Relaxed surfaces of TeO7Cd8 (Fm-3m)

Miller indices refer to the conventional cell with roughly a = 9.8 Å. A slab's termination, or an adsorbate's site, needn't be the most stable one. Unless it was free, the lattice is the bulk crystal's, which may come from another functional.

A (100) slab (24 Cd, 21 O and 3 Te atoms), relaxed in r2SCAN with the first 16 atoms held:
48
Lattice="6.9506 0 0 0 6.9506 0 0 0 26.8551" pbc="T T F"
Cd 3.475 3.475 12.105
Cd 3.475 0 12.293
O 1.738 1.738 12.293
O 5.213 1.738 12.293
Cd 0 3.475 12.293
O 1.738 5.213 12.293
O 5.213 5.213 12.293
Cd 0 0 12.481
O 0 0 14.75
O 3.475 0 14.75
Cd 1.605 1.605 14.75
Cd 5.346 1.605 14.75
O 0 3.475 14.75
Te 3.475 3.475 14.75
Cd 1.605 5.346 14.75
Cd 5.346 5.346 14.75
Cd 0 0 7.091
Cd 3.475 3.475 7.293
O 1.81 1.81 7.461
O 5.141 1.81 7.461
O 1.81 5.141 7.461
O 5.141 5.141 7.461
Cd 3.475 0 7.612
Cd 0 3.475 7.612
Te 0 0 9.775
O 3.475 0 9.912
Cd 1.887 1.887 9.852
Cd 5.063 1.887 9.852
O 0 3.475 9.912
O 3.475 3.475 9.856
Cd 1.887 5.063 9.852
Cd 5.063 5.063 9.852
Cd 3.475 0 17.072
O 1.643 1.643 17.147
O 5.307 1.643 17.147
Cd 0 3.475 17.072
O 1.643 5.307 17.147
O 5.307 5.307 17.147
Cd 0 0 17.226
Cd 3.475 3.475 17.388
O 3.475 0 19.303
O 0 3.475 19.303
Cd 1.771 1.771 19.444
Cd 5.179 1.771 19.444
Cd 1.771 5.179 19.444
Cd 5.179 5.179 19.444
O 3.475 3.475 19.52
Te 0 0 20.912

A (100) slab (24 Cd, 21 O and 3 Te atoms), relaxed in r2SCAN with the first 24 atoms held:
48
Lattice="6.9506 0 0 0 6.9506 0 0 0 28.9365" pbc="T T F"
Cd 3.475 3.475 11.917
Cd 3.475 0 12.105
O 1.738 1.738 12.105
O 5.213 1.738 12.105
Cd 0 3.475 12.105
O 1.738 5.213 12.105
O 5.213 5.213 12.105
Cd 0 0 12.293
O 0 0 14.562
O 3.475 0 14.562
Cd 1.605 1.605 14.562
Cd 5.346 1.605 14.562
O 0 3.475 14.562
Te 3.475 3.475 14.562
Cd 1.605 5.346 14.562
Cd 5.346 5.346 14.562
Cd 0 0 16.832
Cd 3.475 0 17.02
O 1.738 1.738 17.02
O 5.213 1.738 17.02
Cd 0 3.475 17.02
O 1.738 5.213 17.02
O 5.213 5.213 17.02
Cd 3.475 3.475 17.208
Cd 3.475 3.475 7.446
Te 0 0 7.515
Cd 3.475 0 7.568
O 1.699 1.699 7.611
O 5.251 1.699 7.611
Cd 0 3.475 7.568
O 1.699 5.251 7.611
O 5.251 5.251 7.611
O 3.475 3.475 9.737
O 3.475 0 9.841
Cd 1.774 1.774 9.841
Cd 5.177 1.774 9.841
O 0 3.475 9.841
Cd 1.774 5.177 9.841
Cd 5.177 5.177 9.841
O 3.475 0 19.216
O 0 3.475 19.216
Cd 1.767 1.767 19.338
Cd 5.183 1.767 19.338
Cd 1.767 5.183 19.338
Cd 5.183 5.183 19.338
O 3.475 3.475 19.392
Te 0 0 20.788
Cd 3.475 3.475 21.886

A (311) slab (32 Cd, 28 O and 4 Te atoms), relaxed in r2SCAN with the first 22 atoms held:
64
Lattice="6.9506 0 0 -3.4753 11.5263 0 0 0 26.235" pbc="T T F"
Cd 0 5.159 11.065
O 0 1.048 11.636
Te 3.475 1.048 11.636
O -1.738 6.811 11.636
O 1.738 6.811 11.636
Cd 3.475 8.463 12.206
Cd 1.605 2.74 12.433
Cd 5.346 2.74 12.433
Cd 0 8.383 12.377
O 0 4.191 13.118
O 3.475 4.191 13.118
O -1.738 9.955 13.118
O 1.738 9.955 13.118
Cd -1.605 5.643 13.802
Cd 1.605 5.643 13.802
Cd 0 0 13.858
Cd 0 11.446 14.029
O 1.738 1.572 14.599
O 5.213 1.572 14.599
O 0 7.335 14.599
Te 3.475 7.335 14.599
Cd 0 3.224 15.17
Te 0.414 6.976 7.208
O -1.838 9.165 7.611
Cd 3.471 10.375 7.994
O 0.194 3.213 8.058
Cd -1.299 4.75 8.277
Cd 1.909 4.938 8.262
Cd -0.228 10.435 8.272
O 1.712 11.397 8.617
O 3.868 5.825 8.795
O 1.534 0.2 8.915
Cd 1.766 2.197 9.321
Cd -1.876 7.762 9.316
Cd 5.89 1.816 9.414
Cd 1.57 7.764 9.615
O 3.317 9.174 10.153
O -0.072 9.226 10.292
O 5.376 3.761 10.402
O 1.821 4.039 10.404
Cd 1.769 10.652 10.886
Cd 3.619 5.234 11.023
Cd -2.027 10.781 10.962
Cd 3.467 3.141 15.122
Cd 1.418 9.029 15.31
Cd -1.766 9.258 15.424
O 1.662 4.529 15.88
O -1.375 4.766 16.018
O -0.096 10.568 16.033
O 3.537 10.83 16.049
Cd 0.216 6.218 16.549
Cd 1.714 0.782 16.697
Cd 5.098 0.586 16.813
O 3.507 2.161 17.119
O 1.478 7.814 17.35
Cd 3.53 6.725 17.445
O -1.981 8.538 17.725
Cd 2.034 3.742 18.017
Cd 5.119 3.661 17.951
Cd 3.233 9.694 18.082
Cd -0.03 9.325 18.173
O 3.618 5.012 18.614
O 1.507 10.696 18.566
Te 0.145 1.999 18.919

A (211) slab (48 Cd, 42 O and 6 Te atoms), relaxed in r2SCAN with the first 40 atoms held:
96
Lattice="6.9506 0 0 0 17.0255 0 0 0 26.4188" pbc="T T F"
Cd 1.871 15.498 11.126
Cd 5.08 15.498 11.126
O 1.738 2.838 11.203
O 5.213 2.838 11.203
O 1.738 11.35 11.203
O 5.213 11.35 11.203
Cd 1.605 7.203 11.28
Cd 5.346 7.203 11.28
Cd 3.475 12.878 12.053
Te 0 0 12.206
O 3.475 0 12.206
Cd 0 4.256 12.206
O 0 8.513 12.206
O 3.475 8.513 12.206
Cd 0 12.769 12.206
Cd 3.475 4.148 12.36
Cd 1.605 9.823 13.133
Cd 5.346 9.823 13.133
O 1.738 5.675 13.209
O 5.213 5.675 13.209
O 1.738 14.188 13.209
O 5.213 14.188 13.209
Cd 1.871 1.527 13.286
Cd 5.08 1.527 13.286
Cd 0 7.203 14.059
O 0 2.838 14.213
O 3.475 2.838 14.213
Cd 3.475 7.094 14.213
O 0 11.35 14.213
Te 3.475 11.35 14.213
Cd 3.475 15.607 14.213
Cd 0 15.498 14.366
Cd 1.871 4.148 15.139
Cd 5.08 4.148 15.139
O 1.738 0 15.216
O 5.213 0 15.216
O 1.738 8.513 15.216
O 5.213 8.513 15.216
Cd 1.605 12.878 15.293
Cd 5.346 12.878 15.293
O 4.108 2.884 6.514
Cd 5.281 4.551 6.969
O 6.611 6.132 7.183
Te 6.743 10.952 7.221
Cd 2.204 2.619 7.512
O 1.944 14.509 7.504
Cd 5.141 1.378 7.579
O 0.09 2.867 8.016
Cd 6.761 8.14 7.961
Cd 1.988 12.401 8.017
Cd 0.19 15.199 8.319
Cd 3.477 15.703 8.288
O 5.51 16.476 8.356
O 2.986 0.854 8.569
Cd 3.409 7.771 8.599
O 3.686 11.415 8.618
Cd 0.695 5.095 8.771
Te 3.45 5.077 9.277
Cd 5.247 12.642 9.283
O 1.562 8.502 9.424
O 5.18 8.568 9.523
Cd 0.014 2.1 10.072
Cd 0.074 10.198 10.143
O 6.621 14.076 10.204
O 3.45 14.365 10.269
Cd 3.461 10.108 10.356
Cd 3.479 1.566 10.528
O 6.939 5.806 10.651
O 3.464 5.545 15.767
Cd 0.003 9.784 15.89
Cd 6.937 1.243 16.063
O 6.926 14.011 16.15
O 3.146 14.3 16.215
Cd 3.549 1.152 16.275
Cd 3.489 9.25 16.346
O 1.704 2.782 16.896
O 5.038 2.848 16.995
Te 6.925 6.274 17.142
Cd 1.772 15.734 17.135
Cd 4.171 6.256 17.648
Cd 6.884 3.579 17.82
O 6.462 10.496 17.85
O 0.21 16.961 17.801
O 2.035 11.899 18.063
Cd 0.002 12.672 18.131
Cd 3.666 13.177 18.099
O 3.566 8.484 18.403
Cd 5.463 15.975 18.402
Cd 3.286 3.21 18.457
Cd 1.666 9.973 18.84
Cd 5.679 8.731 18.906
O 5.419 13.867 18.915
Te 3.267 0.399 19.198
O 3.136 5.218 19.235
Cd 1.805 6.8 19.45
O 0.633 8.466 19.905

A (210) slab (40 Cd, 35 O and 5 Te atoms), relaxed in r2SCAN with the first 25 atoms held:
80
Lattice="9.8297 0 0 -4.9148 10.9899 0 0 0 25.5381" pbc="T T F"
Cd 0 3.381 11.418
O 2.457 3.297 11.586
O 7.372 3.297 11.586
Cd -2.645 8.792 11.586
Te 0 8.792 11.586
Cd 2.645 8.792 11.586
O 4.915 8.792 11.586
Cd 4.915 3.213 11.754
Cd 4.915 10.822 12.601
O 2.457 0 12.685
O 7.372 0 12.685
Cd -2.457 5.495 12.685
O 0 5.495 12.685
Cd 2.457 5.495 12.685
O 4.915 5.495 12.685
Cd 4.915 0.168 12.769
Cd 4.915 7.777 13.616
Te 0 2.198 13.784
Cd 2.645 2.198 13.784
O 4.915 2.198 13.784
Cd 7.184 2.198 13.784
O -2.457 7.693 13.784
O 2.457 7.693 13.784
Cd 0 7.609 13.952
Cd 4.915 4.228 14.799
Te 0 0.262 6.309
Cd 2.615 0.218 7.51
O 4.915 0.221 7.472
Cd 7.215 0.218 7.51
Te 4.915 4.738 7.956
O 0 7.465 8.448
Cd 0 2.105 8.484
Cd 4.915 2.086 8.624
O 2.374 2.054 8.725
O 7.455 2.054 8.725
Cd -2.584 7.626 8.669
Cd 2.584 7.626 8.669
O 4.915 7.807 8.773
Cd 0 9.573 8.868
O -2.446 9.766 9.281
O 2.446 9.766 9.281
Cd 4.915 9.916 9.265
O 0 4.156 9.418
Cd 2.442 4.186 9.478
Cd 7.387 4.186 9.478
Cd 0 6.245 10.274
O 0 0.808 10.49
O -2.5 6.316 10.483
O 2.5 6.316 10.483
Cd 4.915 6.418 10.533
Cd 2.449 1.041 10.684
Cd 7.38 1.041 10.684
O 4.915 1.29 10.727
O 2.663 4.535 14.779
O 7.167 4.535 14.779
Cd 0 4.655 14.786
Cd -2.359 9.88 14.892
Cd 2.359 9.88 14.892
O 0 10.036 14.862
O 4.915 9.796 15.222
O 2.67 1.121 15.816
O 7.16 1.121 15.816
O 0 6.49 15.858
Cd 4.915 1.069 15.97
Cd -2.331 6.486 16.127
Cd 2.331 6.486 16.127
Cd 0 0.773 16.259
O -2.153 8.591 16.697
O 2.153 8.591 16.697
Cd 2.359 3.074 16.776
Cd 7.471 3.074 16.776
Cd 0 8.692 16.811
O 4.915 3.226 16.858
Cd 4.915 8.585 16.967
O 0 2.706 17.077
O -2.105 4.962 17.762
O 2.105 4.962 17.762
Cd 0 4.844 17.941
Cd 4.915 4.923 18.054
Te 4.915 7.272 19.271
